Relaxed structures from a DFT study of the reaction H2(g) + CH3* → H* + CH4(g) (exchange with a surface group; the molecule's H atom bonds to the surface group's C atom, and the rest of the molecule stays on the surface) at a surface Ga atom on otherwise clean GaAs(110)

They can include metastable forms and reference structures, such as a clean host or a free molecule. Learned potentials proposed many of the starting structures, and made any amorphous part.

A slab (As30CGa30H16), relaxed in r2SCAN+rVV10 with the first 24 atoms held:
77
Lattice="11.9806 0 0 0 11.2954 0 0 0 25" pbc="T T F"
H 0 0.529 6.033
H 3.994 0.529 6.033
H 7.987 0.529 6.033
H 1.997 3.73 6
H 5.99 3.73 6
H 9.984 3.73 6
H 0 6.176 6.033
H 3.994 6.176 6.033
H 7.987 6.176 6.033
H 1.997 9.378 6
H 5.99 9.378 6
H 9.984 9.378 6
As 0 1.412 7.282
As 3.994 1.412 7.282
As 7.987 1.412 7.282
Ga 1.997 2.824 7.282
Ga 5.99 2.824 7.282
Ga 9.984 2.824 7.282
As 0 7.06 7.282
As 3.994 7.06 7.282
As 7.987 7.06 7.282
Ga 1.997 8.472 7.282
Ga 5.99 8.472 7.282
Ga 9.984 8.472 7.282
Ga 4.005 5.572 9.243
Ga 7.982 5.57 9.239
Ga 11.976 5.57 9.238
Ga 0 11.218 9.242
Ga 3.995 11.216 9.228
Ga 7.985 11.224 9.243
As 1.999 4.168 9.287
As 5.992 4.151 9.306
As 9.982 4.16 9.295
As 1.997 9.805 9.295
As 5.992 9.805 9.295
As 9.981 9.81 9.29
As 3.999 1.335 11.229
Ga 1.99 2.739 11.247
As 7.986 1.323 11.261
As 11.976 1.321 11.264
Ga 9.978 2.747 11.271
Ga 6.004 2.754 11.304
As 3.999 6.951 11.277
As 7.992 6.955 11.267
As 11.971 6.962 11.258
Ga 1.997 8.367 11.256
Ga 5.997 8.375 11.259
Ga 9.98 8.39 11.256
As 1.993 4.199 13.23
As 1.988 9.816 13.244
As 9.967 9.834 13.241
Ga 4.003 11.188 13.207
As 6.005 4.108 13.326
As 9.971 4.158 13.283
Ga 4.05 5.572 13.345
Ga 7.958 5.58 13.328
Ga 11.958 5.596 13.32
As 6.016 9.821 13.25
Ga 11.972 11.235 13.315
Ga 7.985 11.293 13.345
Ga 1.833 2.403 14.8
Ga 1.993 7.981 14.805
Ga 5.996 7.989 14.817
Ga 9.984 8.005 14.804
Ga 9.948 2.317 14.861
As 4.036 1.432 15.127
Ga 6.195 2.774 15.404
As 7.991 1.112 15.507
As 11.949 1.115 15.509
As 3.992 6.815 15.486
As 7.997 6.813 15.477
As 11.975 6.805 15.474
H 3.817 0.462 16.265
C 5.982 3.773 17.084
H 5.087 4.395 17.064
H 6.85 4.411 17.253
H 5.905 3.059 17.907

A slab (As30CGa30H18), relaxed in r2SCAN+rVV10 with the first 24 atoms held:
79
Lattice="11.9806 0 0 0 11.2954 0 0 0 25" pbc="T T F"
H 0 0.529 6.033
H 3.994 0.529 6.033
H 7.987 0.529 6.033
H 1.997 3.73 6
H 5.99 3.73 6
H 9.984 3.73 6
H 0 6.176 6.033
H 3.994 6.176 6.033
H 7.987 6.176 6.033
H 1.997 9.378 6
H 5.99 9.378 6
H 9.984 9.378 6
As 0 1.412 7.282
As 3.994 1.412 7.282
As 7.987 1.412 7.282
Ga 1.997 2.824 7.282
Ga 5.99 2.824 7.282
Ga 9.984 2.824 7.282
As 0 7.06 7.282
As 3.994 7.06 7.282
As 7.987 7.06 7.282
Ga 1.997 8.472 7.282
Ga 5.99 8.472 7.282
Ga 9.984 8.472 7.282
Ga 4.004 5.572 9.243
Ga 7.983 5.57 9.24
Ga 11.976 5.571 9.238
Ga -0.001 11.219 9.242
Ga 3.995 11.215 9.228
Ga 7.985 11.225 9.243
As 1.998 4.168 9.287
As 5.992 4.152 9.306
As 9.982 4.159 9.295
As 1.997 9.805 9.295
As 5.992 9.805 9.295
As 9.981 9.811 9.289
As 4 1.336 11.229
Ga 1.99 2.74 11.247
As 7.986 1.321 11.263
As 11.976 1.323 11.265
Ga 9.977 2.746 11.272
Ga 6.005 2.754 11.303
As 3.998 6.949 11.278
As 7.993 6.956 11.266
As 11.971 6.963 11.259
Ga 1.997 8.367 11.256
Ga 5.996 8.374 11.26
Ga 9.98 8.391 11.256
As 1.994 4.2 13.231
As 1.988 9.817 13.244
As 6.014 9.821 13.249
As 9.968 9.838 13.239
Ga 4.003 11.19 13.208
As 6.006 4.107 13.328
As 9.972 4.157 13.281
Ga 4.049 5.572 13.347
Ga 7.958 5.578 13.326
Ga 11.957 5.595 13.32
Ga 11.974 11.238 13.317
Ga 7.982 11.293 13.347
Ga 1.837 2.404 14.805
Ga 1.995 7.982 14.803
Ga 5.993 7.99 14.818
Ga 9.984 8.009 14.799
Ga 9.95 2.326 14.874
As 4.039 1.432 15.13
Ga 6.205 2.777 15.407
As 7.992 1.108 15.506
As 11.953 1.115 15.509
As 3.99 6.815 15.487
As 7.997 6.817 15.474
As 11.974 6.81 15.473
H 3.814 0.458 16.264
H 9.927 4.316 16.912
C 5.995 3.783 17.082
H 5.109 4.417 17.053
H 6.87 4.413 17.249
H 9.885 3.671 17.286
H 5.906 3.076 17.909

A slab (As30CGa30H18), relaxed in r2SCAN+rVV10 with the first 24 atoms held:
79
Lattice="11.9806 0 0 0 11.2954 0 0 0 25" pbc="T T F"
H 0 0.529 6.033
H 3.994 0.529 6.033
H 7.987 0.529 6.033
H 1.997 3.73 6
H 5.99 3.73 6
H 9.984 3.73 6
H 0 6.176 6.033
H 3.994 6.176 6.033
H 7.987 6.176 6.033
H 1.997 9.378 6
H 5.99 9.378 6
H 9.984 9.378 6
As 0 1.412 7.282
As 3.994 1.412 7.282
As 7.987 1.412 7.282
Ga 1.997 2.824 7.282
Ga 5.99 2.824 7.282
Ga 9.984 2.824 7.282
As 0 7.06 7.282
As 3.994 7.06 7.282
As 7.987 7.06 7.282
Ga 1.997 8.472 7.282
Ga 5.99 8.472 7.282
Ga 9.984 8.472 7.282
Ga 4.004 5.572 9.243
Ga 7.983 5.57 9.24
Ga 11.975 5.571 9.238
Ga -0.001 11.219 9.242
Ga 3.995 11.215 9.228
Ga 7.985 11.225 9.243
As 1.998 4.168 9.286
As 5.992 4.152 9.306
As 9.982 4.159 9.295
As 1.997 9.805 9.296
As 5.992 9.805 9.295
As 9.981 9.811 9.289
As 3.999 1.336 11.229
Ga 1.99 2.739 11.246
As 7.986 1.321 11.263
As 11.975 1.323 11.265
Ga 9.977 2.746 11.273
Ga 6.005 2.754 11.303
As 3.998 6.949 11.278
As 7.993 6.956 11.266
As 11.97 6.963 11.259
Ga 1.997 8.368 11.257
Ga 5.995 8.373 11.26
Ga 9.98 8.392 11.257
As 1.994 4.199 13.229
As 1.988 9.817 13.247
As 6.014 9.821 13.249
As 9.968 9.837 13.241
Ga 4.003 11.19 13.208
As 6.005 4.106 13.327
As 9.97 4.157 13.282
Ga 4.049 5.572 13.348
Ga 7.956 5.579 13.327
Ga 11.957 5.594 13.319
Ga 11.974 11.238 13.318
Ga 7.983 11.292 13.346
Ga 1.837 2.404 14.802
Ga 1.993 7.981 14.805
Ga 5.991 7.991 14.817
Ga 9.981 8.006 14.8
Ga 9.951 2.327 14.875
As 4.039 1.433 15.131
Ga 6.203 2.778 15.408
As 7.99 1.109 15.505
As 11.954 1.116 15.511
As 3.989 6.814 15.488
As 7.993 6.816 15.474
As 11.972 6.807 15.473
H 3.814 0.459 16.266
H 10.062 4.269 16.991
C 6.005 3.791 17.081
H 5.104 4.405 17.062
H 9.691 3.665 17.232
H 6.867 4.444 17.227
H 5.947 3.091 17.916

A slab (As30Ga30H14), relaxed in r2SCAN+rVV10 with the first 24 atoms held:
74
Lattice="11.9806 0 0 0 11.2954 0 0 0 25" pbc="T T F"
H 0 0.529 6.033
H 3.994 0.529 6.033
H 7.987 0.529 6.033
H 1.997 3.73 6
H 5.99 3.73 6
H 9.984 3.73 6
H 0 6.176 6.033
H 3.994 6.176 6.033
H 7.987 6.176 6.033
H 1.997 9.378 6
H 5.99 9.378 6
H 9.984 9.378 6
As 0 1.412 7.282
As 3.994 1.412 7.282
As 7.987 1.412 7.282
Ga 1.997 2.824 7.282
Ga 5.99 2.824 7.282
Ga 9.984 2.824 7.282
As 0 7.06 7.282
As 3.994 7.06 7.282
As 7.987 7.06 7.282
Ga 1.997 8.472 7.282
Ga 5.99 8.472 7.282
Ga 9.984 8.472 7.282
Ga 3.993 5.573 9.244
Ga 8 5.574 9.241
Ga 11.967 5.574 9.241
Ga 0.001 11.222 9.245
Ga 3.993 11.209 9.223
Ga 7.986 11.222 9.245
As 9.984 4.149 9.301
As 1.992 4.168 9.29
As 5.995 4.168 9.29
As 1.996 9.802 9.297
As 5.991 9.802 9.297
As 9.984 9.814 9.289
As 3.993 1.334 11.224
Ga 1.977 2.734 11.249
Ga 6.009 2.734 11.249
As 7.997 1.316 11.268
As 11.971 1.316 11.269
Ga 9.984 2.754 11.296
As 3.994 6.951 11.279
As 8.002 6.965 11.265
As 11.966 6.964 11.265
Ga 1.989 8.371 11.264
Ga 5.998 8.371 11.265
Ga 9.984 8.407 11.266
As 1.967 4.19 13.236
As 6.021 4.19 13.236
Ga 3.994 11.152 13.178
As 9.984 4.082 13.317
Ga 8.059 5.582 13.319
Ga 11.909 5.582 13.319
As 1.964 9.817 13.256
As 6.024 9.817 13.256
As 9.984 9.841 13.269
Ga 3.994 5.581 13.353
Ga 8.002 11.289 13.361
Ga 11.966 11.289 13.361
Ga 1.742 2.426 14.843
Ga 6.243 2.425 14.843
Ga 1.987 7.971 14.809
Ga 6 7.971 14.809
Ga 9.984 7.995 14.826
As 3.993 1.449 15.102
Ga 9.984 2.681 15.365
As 8.057 1.11 15.544
As 11.911 1.11 15.544
As 3.993 6.801 15.492
As 7.993 6.79 15.48
As 11.975 6.79 15.48
H 3.993 0.486 16.263
H 9.985 3.661 16.575
